Relaxed structures: P4mm BaTiO3(100) on P42/nmc ZrO2(001)

4 cells of BaTiO3(100) on 5 of ZrO2(001), with [001] along [120]; the film is strained by +1.1% and −0.4% in the plane and +0.6% along its normal. The learned potential PET-MAD placed the film on the substrate, for up to three pairs of terminations. DFT then relaxed up to 6 Å on each side of the interface, with the rest of the substrate held and the rest of the film rigid, and the same atoms of each slab alone.

The strained slab of P4mm BaTiO3(100) alone (20 Ba, 60 O and 20 Ti atoms), relaxed in r2SCAN+rVV10:
100
Lattice="3.5958 7.1917 0 -7.1917 3.5958 0 0 0 32" pbc="T T F"
O 0.159 0.433 7.057
O -3.437 2.229 7.057
O -0.664 3.155 7.057
O 1.957 4.028 7.057
O -4.258 4.953 7.057
O -1.639 5.827 7.057
O 1.135 6.751 7.057
O -2.462 8.549 7.057
Ti 1.018 2.475 7.176
Ti -2.576 4.273 7.176
Ti 2.817 6.071 7.176
Ti -0.78 7.868 7.176
Ba -1.651 1.492 8.973
O 1.071 2.318 9.038
Ba -5.246 3.29 8.973
O -2.525 4.116 9.038
Ba 0.148 5.088 8.973
O 2.869 5.914 9.038
Ba -3.449 6.886 8.974
O -0.727 7.712 9.038
O 0.148 0.496 11.035
O -3.448 2.294 11.035
O -0.694 3.212 11.035
O 1.946 4.091 11.035
O -4.289 5.009 11.035
O -1.65 5.89 11.035
O 1.104 6.807 11.035
O -2.491 8.606 11.035
Ti 1.014 2.483 11.059
Ti -2.581 4.281 11.059
Ti 2.812 6.079 11.059
Ti -0.784 7.877 11.059
Ba -1.657 1.502 13.041
O 1.068 2.327 12.992
Ba -5.253 3.3 13.041
O -2.528 4.125 12.992
Ba 0.141 5.098 13.041
O 2.866 5.923 12.992
Ba -3.455 6.896 13.041
O -0.73 7.721 12.992
O 0.159 0.495 15.014
O -3.437 2.293 15.014
O -0.688 3.208 15.016
O 1.957 4.091 15.014
O -4.284 5.006 15.016
O -1.639 5.889 15.014
O 1.11 6.804 15.016
O -2.486 8.602 15.016
Ti 1.006 2.477 15.074
Ti -2.59 4.275 15.074
Ti 2.804 6.073 15.074
Ti -0.792 7.871 15.074
Ba -1.657 1.502 17.042
O 1.068 2.327 16.993
Ba -5.253 3.3 17.042
O -2.528 4.125 16.993
Ba 0.141 5.098 17.042
O 2.866 5.923 16.993
Ba -3.455 6.896 17.042
O -0.73 7.721 16.993
O 0.159 0.495 19.016
O -3.437 2.293 19.016
O -0.688 3.208 19.017
O 1.957 4.091 19.016
O -4.284 5.006 19.017
O -1.639 5.889 19.016
O 1.11 6.804 19.017
O -2.486 8.602 19.017
Ti 1.006 2.477 19.075
Ti -2.59 4.275 19.075
Ti 2.804 6.073 19.075
Ti -0.792 7.871 19.075
Ba -1.657 1.505 21.003
O 1.066 2.334 20.998
Ba -5.253 3.303 21.003
O -2.53 4.132 20.998
Ba 0.141 5.101 21.003
O 2.864 5.93 20.998
Ba -3.455 6.899 21.003
O -0.732 7.728 20.998
O 0.149 0.531 23.041
O -3.447 2.329 23.041
O -0.718 3.239 23.041
O 1.947 4.127 23.041
O -4.314 5.037 23.041
O -1.649 5.925 23.041
O 1.08 6.835 23.041
O -2.516 8.633 23.041
Ti 1.03 2.441 23.071
Ti -2.566 4.238 23.071
Ti 2.828 6.036 23.071
Ti -0.768 7.834 23.071
Ba -1.654 1.508 24.899
O 1.065 2.334 24.946
Ba -5.249 3.306 24.899
O -2.531 4.132 24.946
Ba 0.144 5.104 24.899
O 2.863 5.929 24.946
Ba -3.451 6.902 24.899
O -0.733 7.727 24.946

The interface (20 Ba, 130 O, 20 Ti and 35 Zr atoms), relaxed in r2SCAN+rVV10:
205
Lattice="3.5958 7.1917 0 -7.1917 3.5958 0 0 0 51.84" pbc="T T F"
O -5.412 3.603 6.765
O -1.817 3.603 6.765
O 1.779 3.603 6.765
O -1.817 7.199 6.765
O 1.779 7.199 6.765
Zr -1.815 1.804 7.712
Zr -5.41 5.4 7.712
Zr -1.815 5.4 7.712
Zr 1.781 5.4 7.712
Zr -1.815 8.995 7.712
O -3.612 1.808 8.65
O -0.016 1.808 8.65
O -3.612 5.404 8.65
O -0.016 5.404 8.65
O -3.612 9 8.65
O -5.41 3.605 9.382
O -1.815 3.605 9.382
O 1.781 3.605 9.382
O -1.815 7.201 9.382
O 1.781 7.201 9.382
Zr -3.615 3.597 10.352
Zr -0.019 3.597 10.352
Zr -3.615 7.193 10.352
Zr -0.019 7.193 10.352
Zr 3.577 7.193 10.352
O -0.006 1.799 11.357
O -3.602 5.395 11.357
O -0.006 5.395 11.357
O -3.602 8.991 11.357
O -0.006 8.991 11.357
O -5.395 3.596 11.962
O -1.799 3.596 11.962
O 1.796 3.596 11.962
O -1.8 7.192 11.962
O 1.796 7.192 11.962
Zr -1.798 1.798 12.971
Zr -5.394 5.394 12.971
Zr -1.798 5.394 12.971
Zr 1.798 5.394 12.971
Zr -1.798 8.99 12.971
O -3.596 1.798 14.012
O 0 1.798 14.012
O -3.596 5.394 14.012
O 0 5.394 14.012
O -3.596 8.99 14.012
O -5.394 3.596 14.531
O -1.798 3.596 14.531
O 1.798 3.596 14.531
O -1.798 7.192 14.531
O 1.798 7.192 14.531
Zr 0 0 15.572
Zr -3.596 3.596 15.572
Zr 0 3.596 15.572
Zr -3.596 7.192 15.572
Zr 0 7.192 15.572
O -3.596 1.798 16.613
O 0 1.798 16.613
O -3.596 5.394 16.613
O 0 5.394 16.613
O -3.596 8.99 16.613
O -5.394 3.596 17.132
O -1.798 3.596 17.132
O 1.798 3.596 17.132
O -1.798 7.192 17.132
O 1.798 7.192 17.132
Zr -1.798 1.798 18.173
Zr -5.394 5.394 18.173
Zr -1.798 5.394 18.173
Zr 1.798 5.394 18.173
Zr -1.798 8.99 18.173
O -3.595 1.802 19.183
O -0.002 1.796 19.189
O -3.596 5.399 19.185
O -0.001 5.404 19.189
O -3.599 8.998 19.183
O -5.403 3.607 19.784
O -1.804 3.609 19.794
O 1.786 3.603 19.784
O -1.805 7.199 19.785
O 1.787 7.199 19.797
Zr 0 0.026 20.789
Zr -3.598 3.632 20.791
Zr 0.002 3.614 20.792
Zr -3.598 7.186 20.788
Zr -0.005 7.19 20.795
O -0.096 1.823 21.771
O -3.687 5.41 21.759
O -0.075 5.396 21.777
O -3.663 8.997 21.761
O -0.084 9.007 21.762
O -5.511 3.643 22.482
O -1.942 3.637 22.533
O 1.718 3.598 22.506
O -1.892 7.169 22.488
O 1.695 7.199 22.528
Zr -1.954 1.825 23.439
Zr 1.772 5.389 23.45
Zr -1.884 9.003 23.36
Zr -5.54 5.412 23.463
Zr -1.845 5.414 23.493
O -0.171 1.917 24.372
O -0.013 5.332 24.381
O -3.707 5.409 24.365
O -0.158 8.913 24.37
O -3.613 9.065 24.376
O -1.16 6.262 27.133
O -4.754 8.039 27.139
O -2.839 2.669 27.155
Ba -0.238 3.524 27.168
O -6.445 4.438 27.151
Ba -3.837 5.325 27.23
Ba 1.513 7.124 27.199
Ba -2.078 8.924 27.198
Ti -2.995 2.617 29.047
Ti -6.597 4.416 29.045
Ti -1.189 6.201 29.05
Ti -4.789 8.002 29.048
O -0.2 8.061 29.042
O -3.814 9.859 29.044
O -1.084 1.722 29.055
O -4.68 3.515 29.07
O -1.998 4.476 29.078
O 0.68 5.353 29.051
O -5.614 6.272 29.078
O -2.916 7.149 29.066
O -2.888 2.649 31.081
Ba -0.263 3.527 31.073
O -6.49 4.444 31.079
Ba -3.861 5.325 31.077
O -1.106 6.26 31.077
Ba 1.533 7.124 31.074
O -4.707 8.056 31.079
Ba -2.063 8.922 31.072
O -1.069 1.744 33.023
O -4.665 3.542 33.023
O -1.984 4.493 33.024
O 0.729 5.34 33.023
O -5.58 6.291 33.024
O -2.867 7.138 33.023
O -0.186 8.089 33.024
O -3.782 9.887 33.024
Ti -3.051 2.591 33.083
Ti -6.647 4.389 33.083
Ti -1.253 6.187 33.083
Ti -4.849 7.985 33.083
O -2.901 2.653 35.002
O -6.497 4.451 35.002
O -1.103 6.249 35.002
O -4.699 8.047 35.002
Ba -0.278 3.524 35.051
Ba -3.874 5.322 35.051
Ba 1.52 7.12 35.051
Ba -2.076 8.918 35.051
O -1.069 1.744 37.025
O -4.665 3.542 37.025
O -1.984 4.493 37.026
O 0.729 5.34 37.025
O -5.58 6.291 37.026
O -2.867 7.138 37.025
O -0.186 8.089 37.026
O -3.782 9.887 37.026
Ti -3.051 2.591 37.084
Ti -6.647 4.389 37.084
Ti -1.253 6.187 37.084
Ti -4.849 7.985 37.084
O -2.901 2.653 39.003
O -6.497 4.451 39.003
O -1.103 6.249 39.003
O -4.699 8.047 39.003
Ba -0.278 3.524 39.052
Ba -3.874 5.322 39.052
Ba 1.52 7.12 39.052
Ba -2.076 8.918 39.052
O -1.064 1.731 41.004
Ti -3.056 2.599 41.012
O -4.66 3.529 41.004
Ti -6.652 4.397 41.012
O -1.983 4.492 41.004
O 0.734 5.327 41.004
Ti -1.259 6.195 41.012
O -5.579 6.29 41.004
O -2.862 7.125 41.004
Ti -4.854 7.993 41.012
O -0.185 8.088 41.004
O -3.781 9.886 41.004
O -2.897 2.655 42.985
O -6.493 4.453 42.985
O -1.099 6.251 42.985
O -4.695 8.049 42.985
Ba -0.277 3.528 43.08
Ba -3.872 5.326 43.08
Ba 1.521 7.124 43.08
Ba -2.075 8.922 43.08
Ti -3.065 2.599 44.875
Ti -6.661 4.397 44.875
Ti -1.268 6.195 44.875
Ti -4.863 7.993 44.875
O -1.01 1.738 44.986
O -4.606 3.536 44.986
O -1.938 4.517 44.986
O 0.787 5.333 44.986
O -5.534 6.315 44.986
O -2.808 7.131 44.986
O -0.14 8.113 44.986
O -3.736 9.911 44.986

The strained slab of P4mm BaTiO3(100) alone (20 Ba, 60 O and 20 Ti atoms), relaxed in r2SCAN+rVV10:
100
Lattice="3.5958 7.1917 0 -7.1917 3.5958 0 0 0 32" pbc="T T F"
O -2.893 2.655 7.087
Ba -0.26 3.532 7.134
O -6.489 4.453 7.087
Ba -3.856 5.329 7.134
O -1.095 6.251 7.087
Ba 1.538 7.127 7.134
O -4.691 8.049 7.087
Ba -2.058 8.925 7.134
O -1.092 1.737 8.992
Ti -2.994 2.62 8.981
O -4.688 3.535 8.992
Ti -6.59 4.419 8.981
O -2.003 4.469 8.992
O 0.706 5.332 8.992
Ti -1.196 6.216 8.981
O -5.599 6.267 8.992
O -2.89 7.131 8.992
Ti -4.792 8.014 8.981
O -0.205 8.065 8.992
O -3.801 9.863 8.992
O -2.893 2.656 11.017
Ba -0.26 3.53 11.011
O -6.488 4.454 11.016
Ba -3.856 5.328 11.01
O -1.095 6.252 11.016
Ba 1.538 7.126 11.01
O -4.69 8.05 11.017
Ba -2.058 8.924 11.01
O -1.064 1.745 12.956
Ti -3.046 2.592 13.015
O -4.66 3.543 12.956
Ti -6.642 4.39 13.015
O -1.979 4.495 12.957
O 0.734 5.341 12.956
Ti -1.248 6.188 13.015
O -5.575 6.293 12.957
O -2.862 7.139 12.956
Ti -4.844 7.986 13.015
O -0.181 8.09 12.957
O -3.777 9.888 12.957
O -2.896 2.655 14.934
O -6.492 4.452 14.934
O -1.098 6.25 14.934
O -4.694 8.048 14.934
Ba -0.274 3.526 14.983
Ba -3.869 5.323 14.983
Ba 1.524 7.121 14.983
Ba -2.071 8.919 14.983
O -1.064 1.745 16.957
Ti -3.046 2.592 17.017
O -4.66 3.543 16.957
Ti -6.642 4.39 17.017
O -1.979 4.495 16.958
O 0.734 5.341 16.957
Ti -1.248 6.188 17.017
O -5.575 6.293 16.958
O -2.862 7.139 16.957
Ti -4.844 7.986 17.017
O -0.181 8.09 16.958
O -3.777 9.888 16.958
O -2.896 2.655 18.936
O -6.492 4.452 18.936
O -1.098 6.25 18.936
O -4.694 8.048 18.936
Ba -0.274 3.526 18.985
Ba -3.869 5.323 18.985
Ba 1.524 7.121 18.985
Ba -2.071 8.919 18.985
O -1.06 1.732 20.936
Ti -3.052 2.6 20.945
O -4.655 3.53 20.936
Ti -6.648 4.398 20.945
O -1.978 4.493 20.936
O 0.738 5.328 20.936
Ti -1.254 6.196 20.945
O -5.574 6.291 20.936
O -2.857 7.126 20.936
Ti -4.85 7.994 20.945
O -0.181 8.089 20.936
O -3.776 9.887 20.936
O -2.892 2.656 22.917
O -6.488 4.454 22.917
O -1.094 6.252 22.917
O -4.69 8.05 22.917
Ba -0.272 3.53 23.012
Ba -3.868 5.328 23.012
Ba 1.526 7.126 23.012
Ba -2.07 8.924 23.012
Ti -3.061 2.601 24.808
Ti -6.657 4.399 24.808
Ti -1.263 6.196 24.808
Ti -4.859 7.994 24.808
O -1.006 1.739 24.919
O -4.601 3.537 24.919
O -1.933 4.518 24.918
O 0.792 5.335 24.919
O -5.529 6.316 24.918
O -2.804 7.133 24.919
O -0.135 8.114 24.918
O -3.731 9.912 24.918
